Relaxed structures from a DFT study of Cl on Zr's site in free-standing monolayer ZrNCl (β)

They can include metastable forms and reference structures, such as a clean host or a free molecule. Learned potentials proposed many of the starting structures, and made any amorphous part.

A slab (Cl55N54Zr53, charge +1), relaxed in HSE06:
162
Lattice="16.2183 9.3637 0 -16.2183 9.3637 0 0 0 22" pbc="T T F"
Cl 0.103 1.992 7.792
Cl -5.4 5.162 7.849
Cl -1.81 5.208 7.811
Cl 1.815 5.263 7.806
Cl -10.768 8.285 7.827
Cl -7.174 8.31 7.847
Cl -3.598 8.338 7.85
Cl -0.008 8.383 7.843
Cl -12.564 11.447 7.848
Cl 12.573 11.428 7.784
Cl -1.796 17.677 7.84
Cl 5.427 5.226 7.851
Cl 9.04 5.24 7.884
Cl 7.241 8.335 7.879
Cl 3.608 8.366 7.853
Cl -8.979 11.45 7.851
Cl 9.026 11.418 7.891
Cl -5.388 11.47 7.871
Cl -1.81 11.497 7.885
Cl 1.781 11.49 7.88
Cl 5.407 11.451 7.871
Cl 7.233 14.532 7.854
Cl -3.595 14.622 7.923
Cl -0.044 14.584 7.861
Cl 3.576 14.565 7.873
Cl 1.73 17.697 7.887
Cl 10.967 8.413 8.002
Zr -1.779 1.133 9.373
Zr -3.609 4.175 9.611
Zr 0.026 4.222 9.588
Zr 3.622 4.199 9.632
Zr -12.577 7.261 9.642
Zr -8.983 7.27 9.635
Zr -5.396 7.282 9.642
Zr -1.8 7.311 9.625
Zr 1.804 7.321 9.632
Zr -10.763 10.393 9.638
Zr 0.014 16.564 9.569
Zr 7.201 4.16 9.661
Zr 5.4 7.296 9.657
Zr 8.99 7.279 9.702
Zr -7.193 10.402 9.651
Zr -3.605 10.414 9.663
Zr -0.008 10.433 9.667
Zr 3.598 10.417 9.664
Zr 7.195 10.403 9.674
Zr -14.267 10.463 9.685
Zr -5.419 13.527 9.68
Zr -1.828 13.534 9.71
Zr 1.805 13.522 9.697
Zr 5.419 13.516 9.661
Zr 9.009 13.516 9.661
Zr 12.616 7.288 9.765
Zr 10.776 10.429 9.753
N -1.766 3.095 9.993
N 1.798 3.202 10.026
N -12.526 9.301 10.05
N 5.408 3.121 10.09
N -10.774 6.224 10.086
N -7.182 6.221 10.094
N -3.596 6.226 10.073
N 7.198 6.245 10.118
N 0 6.29 10.054
N 3.598 6.274 10.083
N 10.816 6.254 10.149
N -8.976 9.346 10.087
N -5.392 9.359 10.101
N -1.802 9.385 10.103
N 1.789 9.396 10.104
N 5.397 9.373 10.114
N 8.998 9.361 10.149
N -7.212 12.485 10.11
N -3.612 12.498 10.138
N -0.019 12.526 10.143
N 3.603 12.494 10.122
N 7.22 12.478 10.119
N 10.823 12.467 10.129
N 1.755 15.613 10.129
N -1.809 15.643 10.176
N -0.002 18.723 10.233
N 12.753 9.543 10.278
N 13.669 10.208 11.29
N -0.071 4.192 11.708
N -14.131 10.557 11.689
N -3.58 4.144 11.757
N 3.606 4.191 11.778
N 7.194 4.155 11.809
N -8.974 7.268 11.786
N -5.385 7.274 11.792
N -1.812 7.296 11.775
N 1.788 7.3 11.784
N 5.389 7.288 11.808
N 8.977 7.268 11.843
N -10.767 10.401 11.79
N -7.193 10.396 11.802
N -3.604 10.408 11.816
N -0.01 10.433 11.817
N 3.591 10.409 11.817
N 7.182 10.406 11.83
N -5.431 13.515 11.83
N 1.815 13.541 11.842
N 5.42 13.516 11.811
N 9.031 13.51 11.816
N 3.649 16.597 11.768
N -0.011 16.685 11.818
N 12.542 7.291 11.877
N 10.756 10.37 11.897
N -1.832 13.56 11.86
Cl -0.077 18.329 11.876
Zr -1.831 3.098 12.129
Zr 1.794 3.126 12.204
Zr 5.381 3.111 12.243
Zr -10.772 6.235 12.248
Zr -7.187 6.237 12.249
Zr -3.584 6.241 12.232
Zr -0.015 6.244 12.215
Zr 3.582 6.248 12.244
Zr 7.165 6.224 12.273
Zr -12.581 9.378 12.255
Zr -8.992 9.351 12.251
Zr -5.399 9.354 12.257
Zr -1.802 9.371 12.258
Zr 1.787 9.37 12.26
Zr 5.376 9.362 12.272
Zr 8.937 9.351 12.311
Zr -7.236 12.464 12.267
Zr -3.626 12.474 12.291
Zr -0.001 12.506 12.291
Zr 3.613 12.486 12.278
Zr 7.21 12.485 12.276
Zr 10.814 12.479 12.281
Zr -5.477 15.562 12.305
Zr -1.88 15.613 12.349
Zr 1.896 15.633 12.307
Zr 12.439 9.263 12.606
Cl -0.154 2.04 13.763
Cl -8.981 5.199 14.05
Cl -5.36 5.177 14.037
Cl -1.812 5.166 13.983
Cl 1.752 5.198 14.009
Cl 5.381 5.204 14.048
Cl -14.208 8.232 14.042
Cl -10.745 8.3 14.033
Cl -7.178 8.303 14.044
Cl -3.593 8.307 14.041
Cl -0.019 8.32 14.036
Cl -9.002 11.431 14.048
Cl -0.009 14.626 14.047
Cl -3.535 2.081 14.081
Cl 3.635 2.111 14.058
Cl 3.574 8.323 14.053
Cl 7.152 8.317 14.078
Cl -5.412 11.428 14.063
Cl 5.397 11.446 14.068
Cl -1.809 11.453 14.067
Cl 1.79 11.455 14.066
Cl 8.994 11.457 14.088
Cl -7.248 14.535 14.076
Cl -3.659 14.542 14.094
Cl 3.647 14.548 14.061
Cl 10.625 8.25 14.216
Cl 14.206 8.225 14.187

A slab (Cl55N54Zr53, charge +1, net moment 2 μB), relaxed in HSE06:
162
Lattice="16.2183 9.3637 0 -16.2183 9.3637 0 0 0 22" pbc="T T F"
Cl 0.058 2.25 7.239
Cl -5.393 5.133 7.549
Cl -1.818 5.181 7.522
Cl 5.417 5.213 7.534
Cl 1.81 5.257 7.5
Cl -10.779 8.292 7.527
Cl -7.183 8.303 7.528
Cl -3.601 8.332 7.521
Cl -0.009 8.379 7.514
Cl 3.607 8.361 7.528
Cl -8.993 11.447 7.536
Cl 12.516 11.427 7.479
Cl -5.396 11.471 7.543
Cl 5.405 11.458 7.549
Cl 7.234 14.529 7.538
Cl -1.909 17.618 7.462
Cl 1.812 17.651 7.539
Cl 9.053 5.248 7.57
Cl 7.247 8.336 7.561
Cl -12.604 11.432 7.557
Cl 9.033 11.408 7.583
Cl -1.81 11.508 7.551
Cl 1.779 11.506 7.558
Cl -3.612 14.628 7.6
Cl -0.054 14.631 7.591
Cl 3.563 14.576 7.571
Cl 10.942 8.4 7.692
Zr -1.524 1.133 8.803
Zr -3.584 4.138 9.313
Zr 0.027 4.223 9.284
Zr 3.599 4.169 9.319
Zr -8.993 7.267 9.321
Zr -5.397 7.273 9.316
Zr -1.801 7.316 9.301
Zr 1.807 7.324 9.304
Zr 5.387 7.29 9.33
Zr -10.8 10.379 9.334
Zr -7.208 10.393 9.328
Zr -3.609 10.416 9.328
Zr -0.004 10.443 9.333
Zr 3.588 10.439 9.336
Zr -9.03 13.511 9.338
Zr 5.409 13.527 9.344
Zr 3.618 16.63 9.347
Zr 0.007 16.759 9.325
Zr 8.983 7.273 9.38
Zr -14.351 10.411 9.411
Zr 7.18 10.41 9.352
Zr 10.759 10.417 9.435
Zr -5.419 13.513 9.359
Zr -1.81 13.544 9.365
Zr 9.01 13.511 9.35
Zr 1.782 13.579 9.386
Zr -3.615 16.621 9.442
N -0.046 0.109 9.565
N -1.735 3.011 9.742
N 1.76 3.171 9.729
N -3.591 6.218 9.746
N 0.003 6.3 9.735
N 5.397 3.115 9.773
N -10.774 6.222 9.776
N -7.183 6.212 9.774
N 7.194 6.242 9.787
N 3.591 6.255 9.762
N -12.559 9.295 9.767
N -8.992 9.346 9.773
N -5.397 9.357 9.771
N -1.805 9.395 9.768
N 1.79 9.403 9.773
N 5.388 9.374 9.785
N 8.998 9.371 9.83
N 10.827 12.427 9.829
N -7.214 12.481 9.786
N -3.61 12.503 9.802
N -0.017 12.529 9.815
N 3.589 12.515 9.801
N 7.22 12.48 9.799
N -5.383 15.615 9.849
N 12.873 9.546 9.891
N -1.845 15.666 9.864
N 1.729 15.667 9.853
N 13.474 10.013 10.895
N -3.564 4.153 11.431
N -0.048 4.243 11.418
N -1.812 7.312 11.447
N -14.202 10.508 11.43
N 3.592 4.171 11.46
N 7.189 4.151 11.483
N -8.967 7.266 11.47
N -5.386 7.275 11.462
N 1.798 7.316 11.458
N 5.381 7.282 11.475
N 8.972 7.26 11.507
N -10.784 10.397 11.483
N -7.199 10.394 11.479
N -3.611 10.413 11.481
N -0.009 10.435 11.486
N 3.591 10.42 11.488
N 7.18 10.403 11.504
N -5.431 13.513 11.509
N -1.824 13.541 11.513
N 5.424 13.511 11.494
N 9.046 13.496 11.498
N 1.806 13.551 11.529
N 3.663 16.591 11.477
N 0.021 16.665 11.527
N 12.54 7.385 11.636
N 10.831 10.293 11.607
Zr 1.795 3.087 11.908
Zr -1.741 3.207 11.862
Zr -10.771 6.235 11.938
Zr -7.185 6.232 11.928
Zr 3.577 6.237 11.919
Zr 7.154 6.219 11.941
Zr -3.588 6.253 11.897
Zr 0.001 6.294 11.902
Zr -9.004 9.348 11.933
Zr -5.405 9.354 11.926
Zr -1.805 9.383 11.924
Zr 1.792 9.385 11.931
Zr 5.368 9.362 11.941
Zr -10.844 12.465 11.925
Zr -7.241 12.457 11.942
Zr 8.934 9.348 11.975
Zr -12.612 9.367 11.963
Zr -3.625 12.468 11.956
Zr 0.008 12.504 11.965
Zr 3.608 12.497 11.953
Zr 7.208 12.486 11.953
Zr 10.835 12.464 11.964
Zr -5.48 15.556 11.987
Zr -1.84 15.566 11.97
Zr 1.893 15.645 12.025
Cl -0.671 17.781 12.625
Zr 12.379 9.173 12.685
Cl -0.173 2.077 13.491
Cl -3.52 2.23 13.721
Cl -8.966 5.186 13.732
Cl -5.355 5.183 13.708
Cl -1.805 5.225 13.677
Cl 1.759 5.219 13.695
Cl 5.378 5.204 13.721
Cl -10.712 8.297 13.726
Cl -7.167 8.303 13.719
Cl -3.595 8.32 13.709
Cl -0.017 8.339 13.713
Cl 3.576 8.327 13.723
Cl 7.129 8.312 13.74
Cl -8.999 11.435 13.728
Cl -5.409 11.433 13.734
Cl 5.403 11.436 13.742
Cl -1.816 11.457 13.736
Cl 1.788 11.45 13.743
Cl -7.252 14.529 13.749
Cl 3.629 2.117 13.754
Cl -14.094 8.187 13.81
Cl 9.016 11.438 13.757
Cl 3.66 14.518 13.755
Cl -3.637 14.573 13.757
Cl -0.044 14.611 13.763
Cl 10.428 8.206 13.941
Cl 13.467 8.665 14.761

A slab (Cl55N54Zr53, net moment 1 μB), relaxed in HSE06:
162
Lattice="16.2183 9.3637 0 -16.2183 9.3637 0 0 0 22" pbc="T T F"
Cl 0.042 2.209 7.334
Cl -5.399 5.144 7.514
Cl -1.819 5.214 7.477
Cl 5.422 5.213 7.506
Cl 1.816 5.257 7.47
Cl 9.058 5.252 7.546
Cl -10.774 8.291 7.494
Cl -7.185 8.31 7.495
Cl -3.604 8.345 7.488
Cl 7.257 8.334 7.536
Cl -0.005 8.382 7.483
Cl 3.614 8.356 7.499
Cl -12.605 11.434 7.526
Cl 5.415 11.45 7.519
Cl 12.546 11.441 7.468
Cl -8.992 11.452 7.507
Cl -5.396 11.478 7.516
Cl -1.81 11.505 7.523
Cl 1.786 11.495 7.526
Cl 7.238 14.525 7.505
Cl 3.577 14.562 7.536
Cl -1.884 17.612 7.457
Cl 1.83 17.629 7.497
Cl 9.043 11.402 7.56
Cl -3.611 14.628 7.584
Cl -0.045 14.604 7.559
Cl 10.953 8.401 7.668
Zr -1.631 1.073 8.98
Zr -3.585 4.148 9.285
Zr 0.015 4.209 9.253
Zr 3.591 4.163 9.301
Zr 7.19 4.15 9.318
Zr -8.991 7.269 9.294
Zr -5.398 7.279 9.29
Zr -1.8 7.314 9.274
Zr 1.806 7.315 9.283
Zr 5.393 7.285 9.31
Zr -10.812 10.378 9.31
Zr -7.209 10.402 9.304
Zr -3.608 10.421 9.306
Zr 0 10.439 9.31
Zr 3.597 10.43 9.313
Zr 7.2 10.404 9.332
Zr -5.41 13.531 9.343
Zr -1.808 13.549 9.344
Zr 5.415 13.522 9.318
Zr 9.018 13.505 9.325
Zr 3.616 16.627 9.319
Zr 0.009 16.759 9.302
Zr 8.998 7.278 9.366
Zr -14.385 10.404 9.374
Zr 10.805 10.403 9.432
Zr 1.788 13.572 9.359
Zr 12.62 7.298 9.451
N -0.02 0.056 9.579
N -1.759 3.085 9.715
N 1.762 3.174 9.714
N -10.769 6.219 9.745
N -7.182 6.214 9.744
N -3.595 6.236 9.719
N 0.002 6.298 9.709
N 3.594 6.252 9.738
N -12.568 9.294 9.737
N -8.994 9.35 9.744
N -5.4 9.365 9.744
N -1.803 9.396 9.741
N 1.795 9.396 9.747
N -10.821 12.477 9.749
N 7.198 6.24 9.766
N 10.839 6.264 9.837
N 5.399 9.369 9.759
N 9.017 9.368 9.814
N 10.83 12.43 9.806
N -7.211 12.489 9.763
N -3.61 12.504 9.781
N -0.012 12.521 9.79
N 3.598 12.505 9.772
N 7.225 12.475 9.772
N 1.75 15.648 9.825
N -1.838 15.655 9.85
N 12.858 9.521 9.889
N 13.554 10.104 10.897
N -3.58 4.176 11.414
N -0.054 4.233 11.398
N 3.594 4.17 11.443
N -8.968 7.27 11.442
N -5.392 7.283 11.437
N -1.81 7.312 11.424
N 1.799 7.308 11.436
N -14.202 10.509 11.407
N 7.188 4.15 11.463
N 5.383 7.28 11.455
N 8.971 7.259 11.493
N -10.789 10.396 11.458
N -7.202 10.399 11.454
N -3.61 10.411 11.458
N -0.003 10.426 11.462
N 3.596 10.41 11.464
N 7.186 10.401 11.483
N -5.427 13.517 11.492
N -1.818 13.522 11.494
N 1.814 13.535 11.505
N 5.427 13.509 11.468
N 9.039 13.505 11.473
N 0.037 16.633 11.512
N 3.67 16.59 11.452
N 12.561 7.342 11.633
N 10.818 10.323 11.596
Zr -1.77 3.187 11.819
Zr -5.386 3.114 11.943
Zr 1.784 3.082 11.884
Zr 5.371 3.1 11.9
Zr -10.77 6.235 11.908
Zr -7.186 6.237 11.898
Zr 3.578 6.232 11.894
Zr 7.159 6.219 11.919
Zr -3.59 6.259 11.873
Zr -0.004 6.276 11.873
Zr -12.622 9.369 11.932
Zr -9.008 9.351 11.903
Zr -5.407 9.358 11.898
Zr -1.803 9.379 11.897
Zr 1.796 9.374 11.903
Zr 5.376 9.358 11.915
Zr -7.238 12.463 11.917
Zr -3.621 12.468 11.934
Zr 0.013 12.495 11.939
Zr 3.614 12.489 11.924
Zr 7.212 12.484 11.926
Zr 8.946 9.347 11.962
Zr -5.468 15.565 11.978
Zr -1.83 15.553 11.954
Zr 1.903 15.631 11.994
Zr 12.426 9.219 12.538
Cl -0.657 17.757 12.597
Cl -0.184 2.075 13.469
Cl 3.633 2.114 13.738
Cl -3.555 2.26 13.71
Cl -8.97 5.191 13.71
Cl -5.372 5.205 13.692
Cl -1.81 5.228 13.654
Cl 1.76 5.218 13.679
Cl 5.381 5.203 13.705
Cl -10.707 8.296 13.705
Cl -7.172 8.309 13.698
Cl -3.597 8.323 13.691
Cl -0.015 8.334 13.693
Cl 3.578 8.323 13.705
Cl 7.125 8.312 13.726
Cl -9 11.433 13.709
Cl -5.411 11.428 13.716
Cl -1.811 11.442 13.72
Cl 1.795 11.437 13.724
Cl 5.404 11.433 13.722
Cl 8.999 11.451 13.745
Cl -7.253 14.524 13.736
Cl 3.668 14.508 13.734
Cl -14.086 8.176 13.793
Cl -3.629 14.546 13.753
Cl -0.028 14.583 13.752
Cl 10.449 8.22 13.892
Cl 13.478 8.706 14.666

A slab (Cl55N54Zr53, net moment 1 μB), relaxed in HSE06:
162
Lattice="16.2183 9.3637 0 -16.2183 9.3637 0 0 0 22" pbc="T T F"
Cl 0 2.193 7.736
Cl -14.306 8.307 7.76
Cl 0 8.334 7.833
Cl 14.307 8.306 7.761
Cl -1.825 11.448 7.828
Cl 1.825 11.448 7.828
Cl -3.655 14.556 7.833
Cl 0 14.563 7.835
Cl 3.655 14.556 7.833
Cl -3.586 2.096 7.854
Cl 3.586 2.096 7.854
Cl -8.982 5.199 7.863
Cl -5.388 5.179 7.883
Cl -1.802 5.185 7.874
Cl 1.802 5.185 7.874
Cl 5.388 5.179 7.883
Cl 8.982 5.199 7.863
Cl -7.245 8.318 7.872
Cl -3.629 8.313 7.85
Cl 3.628 8.313 7.85
Cl 7.245 8.318 7.872
Cl -10.857 8.369 7.901
Cl 10.856 8.369 7.901
Cl -9.07 11.436 7.891
Cl -5.454 11.432 7.853
Cl 5.454 11.432 7.853
Cl 9.07 11.436 7.891
Zr -1.71 1.019 9.511
Zr 1.709 1.019 9.51
Zr -1.809 7.311 9.643
Zr 1.809 7.311 9.643
Zr -3.631 10.411 9.641
Zr 0 10.427 9.627
Zr 3.631 10.411 9.641
Zr -5.431 13.522 9.645
Zr -1.824 13.524 9.627
Zr 1.824 13.524 9.627
Zr 5.431 13.522 9.645
Zr 0 16.61 9.642
Zr -7.179 4.149 9.676
Zr -3.569 4.15 9.693
Zr 3.568 4.15 9.693
Zr 7.179 4.149 9.676
Zr 0 4.184 9.657
Zr -12.624 7.291 9.651
Zr -9.017 7.279 9.673
Zr -5.413 7.277 9.666
Zr 5.413 7.277 9.666
Zr 9.017 7.279 9.672
Zr 12.624 7.291 9.651
Zr -10.886 10.398 9.719
Zr -7.25 10.398 9.67
Zr 7.25 10.398 9.67
Zr 10.886 10.398 9.719
N 0 18.692 9.768
N -5.359 3.104 10.145
N 5.359 3.104 10.145
N -10.805 6.237 10.097
N -7.207 6.23 10.117
N -3.599 6.238 10.111
N 3.599 6.238 10.111
N 7.207 6.23 10.117
N 10.805 6.237 10.097
N 0 6.283 10.086
N -9.065 9.368 10.131
N -5.436 9.36 10.102
N -1.815 9.391 10.076
N 1.814 9.391 10.076
N 5.436 9.36 10.102
N 9.065 9.368 10.131
N -7.244 12.478 10.108
N -3.631 12.485 10.081
N 0 12.497 10.065
N 3.631 12.485 10.081
N 7.244 12.478 10.108
N -1.867 15.594 10.054
N 1.867 15.594 10.054
N -1.761 3.072 10.156
N 1.761 3.072 10.156
N -12.777 9.428 10.191
N 12.776 9.428 10.191
N 0 16.462 11.704
N -7.166 4.144 11.823
N 7.166 4.144 11.823
N -3.552 4.168 11.838
N 3.552 4.168 11.838
N 0 4.266 11.798
N -12.578 7.287 11.79
N -9.003 7.273 11.817
N -5.407 7.283 11.814
N -1.809 7.329 11.787
N 1.809 7.329 11.787
N 5.407 7.283 11.813
N 9.003 7.273 11.817
N 12.578 7.287 11.79
N -7.241 10.396 11.817
N -3.627 10.41 11.789
N 0 10.419 11.775
N 3.627 10.41 11.789
N 7.241 10.396 11.817
N -5.437 13.513 11.793
N -1.815 13.511 11.775
N 1.814 13.511 11.775
N 5.437 13.513 11.793
N -1.35 0.983 11.882
N 1.349 0.983 11.881
N -10.892 10.365 11.853
N 10.892 10.365 11.853
Zr 0 6.337 12.243
Zr -1.811 9.404 12.23
Zr 1.811 9.404 12.23
Zr -3.617 12.491 12.236
Zr 0 12.503 12.217
Zr 3.617 12.491 12.236
Zr -1.777 15.6 12.237
Zr 1.777 15.6 12.237
Zr -5.361 3.104 12.28
Zr 5.361 3.104 12.28
Zr -1.721 3.204 12.31
Zr 1.721 3.204 12.31
Zr -7.199 6.232 12.265
Zr 7.199 6.232 12.265
Zr -3.597 6.269 12.258
Zr 3.597 6.269 12.258
Zr -12.705 9.28 12.306
Zr -9.046 9.35 12.272
Zr 9.046 9.35 12.272
Zr 12.705 9.28 12.306
Zr -5.424 9.369 12.252
Zr 5.424 9.369 12.252
Zr -7.233 12.476 12.257
Zr 7.233 12.476 12.257
Zr -5.415 15.588 12.251
Zr 5.415 15.588 12.251
Cl 0 0.333 12.496
Cl -3.454 2.034 14.017
Cl 3.454 2.034 14.016
Cl -1.819 5.316 14.047
Cl 1.819 5.316 14.047
Cl -3.609 8.349 14.045
Cl 3.609 8.349 14.045
Cl 0 8.371 14.039
Cl -5.428 11.439 14.047
Cl -1.81 11.447 14.03
Cl 1.81 11.447 14.03
Cl 5.427 11.439 14.047
Cl -3.639 14.522 14.031
Cl 0 14.519 14.044
Cl 3.639 14.523 14.031
Cl -5.376 5.192 14.064
Cl 5.376 5.192 14.064
Cl -10.813 8.301 14.062
Cl -7.212 8.315 14.061
Cl 7.212 8.315 14.061
Cl 10.813 8.301 14.062
Cl -9.06 11.432 14.066
Cl 9.06 11.432 14.066
Cl -7.229 14.548 14.056
Cl 7.229 14.548 14.056
Cl -1.969 17.524 14.102
Cl 1.969 17.524 14.102
Cl 0 2.626 14.264

A slab (Cl55N54Zr53, charge -1), relaxed in r2SCAN+rVV10:
162
Lattice="16.2167 9.3627 0 -16.2167 9.3627 0 0 0 22" pbc="T T F"
Cl 1.786 5.236 7.848
Cl -10.786 8.307 7.845
Cl -3.641 14.562 7.848
Cl 3.629 14.552 7.846
Cl -0.013 2.028 7.922
Cl -3.611 2.085 7.853
Cl 3.6 2.099 7.885
Cl -8.97 5.18 7.854
Cl -5.385 5.183 7.873
Cl -1.811 5.19 7.874
Cl 5.395 5.21 7.857
Cl 8.984 5.197 7.852
Cl -7.192 8.306 7.854
Cl -3.604 8.318 7.858
Cl -0.009 8.348 7.852
Cl 3.606 8.341 7.851
Cl 7.211 8.326 7.858
Cl 10.816 8.337 7.874
Cl 14.455 8.361 7.922
Cl -9.016 11.438 7.855
Cl -5.42 11.433 7.851
Cl -1.814 11.449 7.857
Cl 5.427 11.439 7.855
Cl 9.035 11.436 7.873
Cl 1.803 11.453 7.855
Cl -0.018 14.559 7.886
Cl -14.527 8.388 7.992
Zr -1.88 1.085 9.607
Zr -7.193 4.153 9.686
Zr -3.605 4.176 9.708
Zr -0.007 4.192 9.684
Zr 3.6 4.192 9.681
Zr 7.186 4.153 9.674
Zr -12.585 7.266 9.68
Zr -8.993 7.269 9.668
Zr -5.403 7.282 9.677
Zr -1.802 7.306 9.674
Zr 1.8 7.311 9.664
Zr 5.4 7.291 9.67
Zr 8.988 7.271 9.674
Zr 12.583 7.273 9.684
Zr -10.795 10.393 9.682
Zr -7.212 10.395 9.669
Zr -3.613 10.405 9.67
Zr -0.003 10.426 9.674
Zr 3.608 10.413 9.669
Zr 7.209 10.402 9.677
Zr 10.797 10.397 9.708
Zr -5.431 13.512 9.664
Zr -1.83 13.513 9.682
Zr 1.819 13.517 9.683
Zr 5.425 13.517 9.669
Zr 1.901 1.1 9.766
Zr -0.002 16.532 9.767
N 5.391 3.121 10.128
N 1.784 3.212 10.114
N -10.768 6.217 10.111
N -7.189 6.226 10.127
N 7.189 6.236 10.121
N 10.775 6.223 10.114
N -3.599 6.251 10.134
N -0.001 6.283 10.114
N 3.597 6.271 10.119
N -12.557 9.332 10.105
N -8.996 9.347 10.119
N -5.408 9.358 10.121
N -1.805 9.382 10.121
N 1.8 9.39 10.116
N 5.408 9.369 10.121
N 9.003 9.355 10.134
N -7.231 12.472 10.116
N -3.632 12.476 10.119
N -0.007 12.497 10.129
N 3.624 12.481 10.12
N 7.231 12.476 10.127
N -1.889 15.576 10.115
N 1.856 15.573 10.106
N -5.385 3.11 10.153
N -1.824 3.103 10.16
N 12.616 9.391 10.16
N -0.045 0.029 10.336
N 2.066 1.204 11.793
N -0.027 4.23 11.829
N 3.618 4.203 11.85
N 7.195 4.158 11.841
N -12.562 7.253 11.817
N -8.986 7.273 11.837
N -5.406 7.287 11.846
N -1.807 7.31 11.84
N 1.803 7.316 11.83
N 5.404 7.293 11.839
N 8.983 7.273 11.84
N 12.54 7.271 11.83
N -7.205 10.399 11.838
N -3.613 10.4 11.839
N -0.003 10.416 11.841
N 3.609 10.404 11.838
N 7.203 10.402 11.846
N -5.434 13.507 11.831
N 5.425 13.509 11.837
N -0.01 16.34 11.794
N -7.191 4.152 11.853
N -3.597 4.186 11.874
N -10.774 10.403 11.85
N 10.792 10.386 11.874
N 14.385 10.418 11.88
N -1.83 13.492 11.85
N 1.82 13.494 11.851
Cl -0.39 0.235 11.998
Zr -5.397 3.116 12.323
Zr 1.82 3.141 12.33
Zr 5.39 3.113 12.299
Zr -10.801 6.236 12.29
Zr -7.202 6.238 12.301
Zr 7.188 6.233 12.295
Zr -3.603 6.268 12.308
Zr 0.005 6.286 12.292
Zr 3.599 6.263 12.299
Zr -12.603 9.358 12.326
Zr -9.005 9.353 12.3
Zr -5.411 9.365 12.296
Zr -1.803 9.385 12.295
Zr 1.801 9.386 12.291
Zr 5.401 9.367 12.296
Zr 8.987 9.35 12.308
Zr -7.227 12.473 12.291
Zr -3.624 12.478 12.299
Zr 0 12.502 12.3
Zr 3.614 12.486 12.3
Zr 7.213 12.482 12.301
Zr -5.442 15.579 12.292
Zr -1.81 15.58 12.331
Zr 1.81 15.601 12.326
Zr -1.763 3.204 12.353
Zr 12.559 9.287 12.354
Cl -14.3 8.257 14.048
Cl -3.607 2.083 14.108
Cl -0.003 2.34 14.146
Cl -8.989 5.19 14.109
Cl -5.405 5.208 14.12
Cl 5.412 5.224 14.111
Cl 8.987 5.192 14.106
Cl -1.818 5.276 14.121
Cl 1.812 5.284 14.108
Cl 14.19 8.197 14.144
Cl -10.751 8.303 14.112
Cl -7.193 8.319 14.111
Cl -3.609 8.336 14.111
Cl -0.002 8.347 14.106
Cl 3.606 8.341 14.107
Cl 7.192 8.321 14.111
Cl 10.738 8.3 14.122
Cl -8.991 11.446 14.111
Cl -5.42 11.433 14.107
Cl -1.817 11.427 14.111
Cl 1.809 11.427 14.111
Cl 5.416 11.434 14.111
Cl 9.003 11.44 14.12
Cl -3.67 14.515 14.108
Cl 3.65 14.524 14.112
Cl 3.665 2.13 14.155
Cl -0.012 14.488 14.154
